Relaxed crystal structures

Th(HPO3)2 (P-3m1), relaxed in r2SCAN+rVV10:
{"group": "P-3m1", "cell": {"a": 5.841, "c": 5.216}, "sites": [["Th", "1a", 0, 0, 0], ["H", "2d", "1/3", "2/3", 0.4024], ["P", "2d", "1/3", "2/3", 0.6706], ["O", "6i", 0.1893, 0.8107, 0.7572]]}

H2Si2O3 (P321), relaxed in r2SCAN+rVV10:
{"group": "P321", "cell": {"a": 5.011, "c": 4.605}, "sites": [["Si", "2d", "1/3", "2/3", 0.1185], ["H", "2d", "1/3", "2/3", 0.4374], ["O", "3e", 0.4045, 0, 0]]}
